Relaxed structures: Si0.96875Ge0.03125/Si0.15625Ge0.84375 on Si(001)

Each layer is strained to the substrate's lattice, and an alloy is one quasirandom cell.

A superlattice of the two layers (Ge41Si55), relaxed in r2SCAN:
96
Lattice="7.682 0 0 0 7.682 0 0 0 33.554" pbc="T T T"
Si 3.849 0.029 0.682
Si 7.676 0.007 0.709
Si 3.847 3.812 0.674
Si 7.678 3.834 0.709
Si 1.928 0.01 2.035
Si 1.93 3.831 2.04
Si 5.755 0.005 2.055
Si 5.753 3.836 2.051
Si 1.923 1.916 3.404
Si 5.76 1.921 3.414
Si 1.926 5.766 3.387
Si 5.757 5.761 3.406
Si 0.005 1.917 4.762
Si 3.837 1.917 4.766
Si 0.006 5.765 4.752
Si 3.835 5.765 4.76
Si 0.025 3.843 6.104
Si 3.816 3.842 6.107
Si 0.002 7.68 6.124
Si 3.84 7.681 6.128
Si 1.92 0 7.486
Si 1.92 3.841 7.485
Ge 5.762 3.842 7.486
Si 5.762 7.681 7.486
Si 1.921 1.92 8.845
Si 1.921 5.762 8.845
Si 5.762 1.896 8.867
Si 5.762 5.786 8.867
Si 0.005 1.917 10.212
Si 3.836 1.918 10.213
Si 0.005 5.765 10.211
Si 3.837 5.764 10.212
Si 0.001 3.842 11.566
Si 3.84 3.842 11.571
Si 0.006 7.681 11.572
Si 3.835 7.681 11.572
Si 1.917 3.844 12.931
Si 5.765 3.842 12.927
Si 1.92 7.679 12.934
Si 5.762 7.681 12.921
Si 1.917 1.919 14.285
Si 5.764 1.917 14.279
Si 1.915 5.763 14.299
Si 5.766 5.765 14.284
Si 3.842 1.92 15.624
Si 7.68 1.897 15.638
Si 3.848 5.762 15.634
Si 7.674 5.785 15.658
Ge 3.846 0.005 17.028
Si 7.675 0.012 17.024
Ge 3.847 3.836 17.028
Ge 7.675 3.83 17.025
Ge 1.888 0.007 18.447
Ge 5.791 0.033 18.472
Ge 1.917 3.835 18.473
Ge 5.764 3.807 18.497
Ge 1.932 1.915 19.927
Si 5.75 1.914 19.927
Ge 1.905 5.767 19.903
Ge 5.776 5.766 19.903
Si 3.865 1.916 21.307
Ge 3.841 5.765 21.329
Ge 7.654 1.92 21.362
Ge -0.001 5.762 21.385
Ge 3.845 0.032 22.746
Ge 3.845 3.809 22.746
Si 7.679 0.005 22.771
Si 7.679 3.836 22.77
Ge 1.898 0.008 24.181
Ge 5.785 0.004 24.186
Ge 1.894 3.833 24.186
Ge 5.789 3.837 24.191
Ge 1.908 1.917 25.647
Ge 5.774 1.917 25.646
Ge 1.911 5.765 25.641
Ge 5.77 5.765 25.64
Ge -0.001 1.893 27.117
Ge 3.841 1.92 27.078
Ge 3.845 5.762 27.083
Ge 7.677 5.789 27.122
Ge 3.845 0.003 28.535
Si 7.676 0.008 28.546
Ge 3.846 3.838 28.536
Ge 7.677 3.835 28.547
Ge 1.896 0.006 29.959
Ge 5.785 0.033 29.982
Ge 1.924 3.836 29.984
Ge 5.758 3.808 30.008
Ge 1.943 1.915 31.438
Si 5.739 1.914 31.436
Ge 1.916 5.768 31.415
Ge 5.766 5.767 31.413
Si 3.867 1.914 32.838
Ge 7.653 1.92 32.851
Ge 3.843 5.767 32.862
Ge 7.68 5.762 32.878
